Relaxed structures: P63mc AlN(10-10) on P6322 BaAl2O4(10-10)

3 cells of AlN(10-10) on 1 of BaAl2O4(10-10), with [0001] along [1-210]; the film is strained by +4.3% and −4.7% in the plane and +0.5% along its normal. The learned potential PET-MAD placed the film on the substrate, for up to three pairs of terminations. DFT then relaxed up to 6 Å on each side of the interface, with the rest of the substrate held and the rest of the film rigid, and the same atoms of each slab alone.

The interface (62 Al, 10 Ba, 42 N and 40 O atoms), relaxed in r2SCAN+rVV10:
154
Lattice="5.1834 0 0 0 8.8667 0 0 0 53.76" pbc="T T F"
O 4.153 0.147 7.213
O 1.029 4.288 7.207
Ba 2.593 2.218 7.323
Ba 2.594 6.656 7.445
O 0 6.649 8.472
Al 0.137 4.872 8.562
Al 5.048 8.427 8.565
O 1.555 0.036 8.764
O 3.63 4.395 8.76
O 2.595 2.217 10.132
O 1.014 4.578 10.08
O 4.169 8.718 10.081
Al 2.537 0.462 10.159
Al 2.648 3.971 10.157
Ba 0 6.651 11.612
O 1.783 0.033 11.675
Ba 0 2.219 11.66
O 3.397 4.4 11.674
Al 2.592 4.911 13.143
O 2.592 6.65 13.143
Al 2.592 8.389 13.143
O 4.272 0 13.225
O 0.911 4.433 13.225
O 1.68 0 14.557
Al 0 0.477 14.639
O 0 2.217 14.639
Al 0 3.956 14.639
O 3.503 4.433 14.557
O 4.415 0 16.136
Ba 2.592 2.217 16.136
O 0.769 4.433 16.136
Ba 2.592 6.65 16.136
Al 0 4.911 17.632
O 0 6.65 17.632
Al 0 8.389 17.632
O 1.68 0 17.714
O 3.503 4.433 17.714
O 4.272 0 19.046
O 0.911 4.433 19.046
Al 2.592 0.477 19.128
O 2.592 2.217 19.128
Al 2.592 3.956 19.128
O 1.823 0 20.624
Ba 0 2.217 20.624
O 3.361 4.433 20.624
Ba 0 6.65 20.624
Al 2.592 4.911 22.121
O 2.592 6.65 22.121
Al 2.592 8.389 22.121
O 4.272 0 22.203
O 0.911 4.433 22.203
O 1.719 0.061 23.498
O 3.465 4.351 23.486
Al 0.025 0.418 23.661
Al 5.162 4.008 23.665
O 0.018 2.214 23.769
Ba 2.615 2.207 24.817
Ba 2.572 6.63 25.038
O 4.688 8.449 25.12
O 0.438 4.838 25.153
O 3.152 4.66 26.645
Al 0.196 8.255 26.749
O 1.925 8.438 26.731
Al 4.86 5.01 26.75
O 2.311 2.156 27.169
O 5.044 6.645 27.478
O 4.593 0.532 27.803
Al 2.767 0.635 27.828
Al 2.235 3.74 27.838
O 0.436 3.972 27.938
Al 4.694 6.681 29.45
N 2.905 3.731 29.543
N 2.88 6.693 29.536
Al 4.699 0.749 29.619
N 2.807 0.761 29.647
Al 4.796 3.759 29.569
N 0.254 2.25 30.419
N 0.275 5.242 30.427
Al 2.214 5.266 30.412
N 0.253 8.133 30.399
Al 2.173 8.092 30.439
Al 2.175 2.26 30.469
N 2.84 2.257 32.221
Al 4.761 2.255 32.227
N 2.845 5.2 32.21
Al 4.77 5.222 32.202
Al 4.759 8.143 32.2
N 2.837 8.158 32.225
N 0.243 0.767 33.134
Al 2.177 0.766 33.138
N 0.249 3.734 33.139
Al 2.179 3.738 33.141
N 0.252 6.685 33.15
Al 2.182 6.679 33.139
N 2.841 0.773 34.905
Al 4.769 0.772 34.918
N 2.841 3.729 34.905
Al 4.769 3.728 34.918
N 2.841 6.684 34.905
Al 4.769 6.683 34.918
N 0.25 2.25 35.85
Al 2.177 2.251 35.837
N 0.25 5.206 35.85
Al 2.177 5.207 35.837
N 0.25 8.161 35.85
Al 2.177 8.162 35.837
Al 4.769 2.25 37.617
N 2.841 2.251 37.604
N 2.841 5.207 37.604
Al 4.769 5.205 37.617
N 2.841 8.162 37.604
Al 4.769 8.161 37.617
N 0.25 0.772 38.549
Al 2.177 0.773 38.536
N 0.25 3.728 38.549
Al 2.177 3.729 38.536
N 0.25 6.683 38.549
Al 2.177 6.684 38.536
N 2.841 0.773 40.304
Al 4.769 0.772 40.317
N 2.841 3.729 40.304
Al 4.769 3.728 40.317
N 2.841 6.684 40.304
Al 4.769 6.683 40.317
N 0.25 2.25 41.249
Al 2.177 2.251 41.236
N 0.25 5.206 41.249
Al 2.177 5.207 41.236
N 0.25 8.161 41.249
Al 2.177 8.162 41.236
Al 4.782 2.25 43.023
N 2.849 2.25 43.007
N 2.849 5.206 43.007
Al 4.782 5.205 43.023
N 2.849 8.161 43.007
Al 4.782 8.161 43.023
N 0.252 0.772 43.938
Al 2.159 0.772 43.894
N 0.252 3.728 43.938
Al 2.159 3.728 43.894
N 0.252 6.683 43.938
Al 2.159 6.683 43.894
N 2.877 0.772 45.727
N 2.877 3.728 45.727
N 2.877 6.683 45.727
Al 4.807 0.771 45.795
Al 4.807 3.727 45.795
Al 4.807 6.682 45.795
Al 2.038 2.25 46.384
Al 2.038 5.206 46.384
Al 2.038 8.161 46.384
N 0.294 2.249 46.585
N 0.294 5.205 46.585
N 0.294 8.16 46.585

The strained slab of P63mc AlN(10-10) alone (42 Al and 42 N atoms), relaxed in r2SCAN+rVV10:
84
Lattice="5.1834 0 0 0 8.8667 0 0 0 30.24" pbc="T T F"
N 2.882 0.771 6.593
N 2.882 3.727 6.593
N 2.882 6.683 6.593
Al 4.624 0.772 6.807
Al 4.624 3.727 6.807
Al 4.624 6.683 6.807
Al 2.214 2.249 7.388
Al 2.214 5.205 7.388
Al 2.214 8.16 7.388
N 0.282 2.249 7.466
N 0.282 5.205 7.466
N 0.282 8.16 7.466
N 2.843 2.249 9.247
N 2.843 5.205 9.247
N 2.843 8.161 9.247
Al 4.755 2.249 9.292
Al 4.755 5.205 9.292
Al 4.755 8.161 9.292
N 0.255 0.772 10.189
Al 2.191 0.772 10.165
N 0.255 3.727 10.189
Al 2.191 3.727 10.165
N 0.255 6.683 10.189
Al 2.191 6.683 10.165
N 2.841 0.773 11.948
N 2.841 3.728 11.948
N 2.841 6.684 11.948
Al 4.769 0.771 11.961
Al 4.769 3.727 11.961
Al 4.769 6.682 11.961
N 0.25 2.249 12.893
Al 2.177 2.25 12.88
N 0.25 5.205 12.893
Al 2.177 5.206 12.88
N 0.25 8.161 12.893
Al 2.177 8.161 12.88
N 2.841 2.25 14.647
N 2.841 5.206 14.647
N 2.841 8.162 14.647
Al 4.769 2.249 14.66
Al 4.769 5.205 14.66
Al 4.769 8.16 14.66
N 0.25 0.772 15.592
Al 2.177 0.772 15.579
N 0.25 3.727 15.592
Al 2.177 3.728 15.579
N 0.25 6.683 15.592
Al 2.177 6.683 15.579
N 2.841 0.773 17.347
N 2.841 3.728 17.347
N 2.841 6.684 17.347
Al 4.769 0.771 17.36
Al 4.769 3.727 17.36
Al 4.769 6.682 17.36
N 0.25 2.249 18.292
Al 2.177 2.25 18.279
N 0.25 5.205 18.292
Al 2.177 5.206 18.279
N 0.25 8.161 18.292
Al 2.177 8.161 18.279
N 2.85 2.249 20.05
Al 4.782 2.249 20.066
N 2.85 5.205 20.05
Al 4.782 5.205 20.066
N 2.85 8.16 20.05
Al 4.782 8.16 20.066
Al 2.16 0.772 20.937
Al 2.16 3.727 20.937
Al 2.16 6.683 20.937
N 0.253 0.771 20.981
N 0.253 3.727 20.981
N 0.253 6.682 20.981
N 2.878 0.771 22.77
Al 4.807 0.77 22.838
N 2.878 3.727 22.77
Al 4.807 3.726 22.838
N 2.878 6.682 22.77
Al 4.807 6.682 22.838
Al 2.038 2.249 23.427
Al 2.038 5.205 23.427
Al 2.038 8.161 23.427
N 0.294 2.248 23.628
N 0.294 5.204 23.628
N 0.294 8.159 23.628

The interface (62 Al, 10 Ba, 42 N and 40 O atoms), relaxed in r2SCAN+rVV10:
154
Lattice="5.1834 0 0 0 8.8667 0 0 0 53.76" pbc="T T F"
O 0.01 6.65 6.86
O 1.659 0.217 7.009
O 3.529 4.227 7.011
Al 4.998 5.011 7.171
Al 0.196 8.29 7.175
O 4.262 0.03 8.304
O 0.925 4.395 8.302
Al 2.592 0.54 8.43
Al 2.598 3.892 8.43
O 2.599 2.216 8.906
Ba 0.003 2.218 9.923
O 3.361 4.617 9.864
O 1.825 8.683 9.861
Ba 5.183 6.651 10.136
Al 2.599 4.919 11.41
Al 2.585 8.382 11.41
O 4.266 0 11.494
O 0.919 4.433 11.495
O 2.593 6.651 11.563
O 1.68 0 12.824
O 3.503 4.433 12.824
Al 0 0.477 12.907
O 0 2.217 12.907
Al 0 3.956 12.907
O 4.415 0 14.403
Ba 2.592 2.217 14.403
O 0.769 4.433 14.403
Ba 2.592 6.65 14.403
Al 0 4.911 15.899
O 0 6.65 15.899
Al 0 8.389 15.899
O 1.68 0 15.982
O 3.503 4.433 15.982
O 4.272 0 17.313
O 0.911 4.433 17.313
Al 2.592 0.477 17.395
O 2.592 2.217 17.395
Al 2.592 3.956 17.395
O 1.823 0 18.892
Ba 0 2.217 18.892
O 3.361 4.433 18.892
Ba 0 6.65 18.892
Al 2.592 4.911 20.388
O 2.592 6.65 20.388
Al 2.592 8.389 20.388
O 4.272 0 20.47
O 0.911 4.433 20.47
O 1.68 0 21.802
O 3.503 4.433 21.802
Al 0 0.477 21.884
O 0 2.217 21.884
Al 0 3.956 21.884
O 4.435 0.011 23.375
O 0.724 4.446 23.395
Ba 2.537 6.648 23.372
Ba 2.599 2.155 23.464
O 4.916 6.635 24.821
Al 5.068 4.887 24.862
Al 5.169 8.382 24.881
O 3.479 4.183 25.142
O 1.705 8.696 25.116
O 4.332 0.249 26.203
O 0.832 4.465 26.245
Al 2.436 3.903 26.547
Al 2.612 0.319 26.573
O 2.331 2.1 26.742
Ba 4.959 2.452 27.623
Ba 4.881 6.609 27.717
O 2.502 8.158 27.993
O 2.995 4.578 28.054
Al 2.373 4.825 29.75
N 0.514 4.852 29.825
Al 2.278 7.874 29.77
N 0.454 7.795 29.92
N 0.502 1.898 29.971
Al 2.258 1.903 30.232
N 3.076 6.348 30.626
N 3.07 0.401 30.782
Al 4.992 0.382 30.767
N 3.103 3.4 30.776
Al 5.037 3.433 30.779
Al 5.029 6.307 30.775
Al 2.414 6.335 32.465
N 0.478 0.418 32.566
Al 2.395 0.394 32.586
N 0.493 3.385 32.567
Al 2.412 3.407 32.584
N 0.489 6.323 32.554
N 3.072 1.9 33.479
Al 5.008 1.899 33.473
N 3.085 4.881 33.47
Al 5.013 4.862 33.481
N 3.078 7.787 33.471
Al 5.009 7.801 33.472
N 0.486 1.9 35.241
N 0.486 4.855 35.241
N 0.486 7.811 35.241
Al 2.414 1.898 35.254
Al 2.414 4.854 35.254
Al 2.414 7.809 35.254
N 3.078 0.421 36.186
Al 5.006 0.422 36.173
N 3.078 3.377 36.186
Al 5.006 3.377 36.173
N 3.078 6.332 36.186
Al 5.006 6.333 36.173
N 0.486 0.422 37.941
N 0.486 3.377 37.941
N 0.486 6.333 37.941
Al 2.414 0.42 37.954
Al 2.414 3.376 37.954
Al 2.414 6.332 37.954
N 3.078 1.899 38.886
Al 5.006 1.899 38.873
N 3.078 4.854 38.886
Al 5.006 4.855 38.873
N 3.078 7.81 38.886
Al 5.006 7.811 38.873
N 0.486 1.9 40.64
N 0.486 4.855 40.64
N 0.486 7.811 40.64
Al 2.414 1.898 40.653
Al 2.414 4.854 40.653
Al 2.414 7.809 40.653
N 3.078 0.421 41.585
Al 5.006 0.422 41.572
N 3.078 3.377 41.585
Al 5.006 3.377 41.572
N 3.078 6.332 41.585
Al 5.006 6.333 41.572
N 0.495 0.421 43.343
N 0.495 3.376 43.343
N 0.495 6.332 43.343
Al 2.427 0.42 43.359
Al 2.427 3.376 43.359
Al 2.427 6.332 43.359
Al 4.988 1.899 44.23
Al 4.988 4.854 44.23
Al 4.988 7.81 44.23
N 3.081 1.898 44.274
N 3.081 4.854 44.274
N 3.081 7.809 44.274
N 0.523 1.898 46.063
Al 2.452 1.898 46.131
N 0.523 4.854 46.063
Al 2.452 4.853 46.131
N 0.523 7.809 46.063
Al 2.452 7.809 46.131
Al 4.867 0.421 46.72
Al 4.867 3.377 46.72
Al 4.867 6.332 46.72
N 3.123 0.42 46.921
N 3.123 3.375 46.921
N 3.123 6.331 46.921
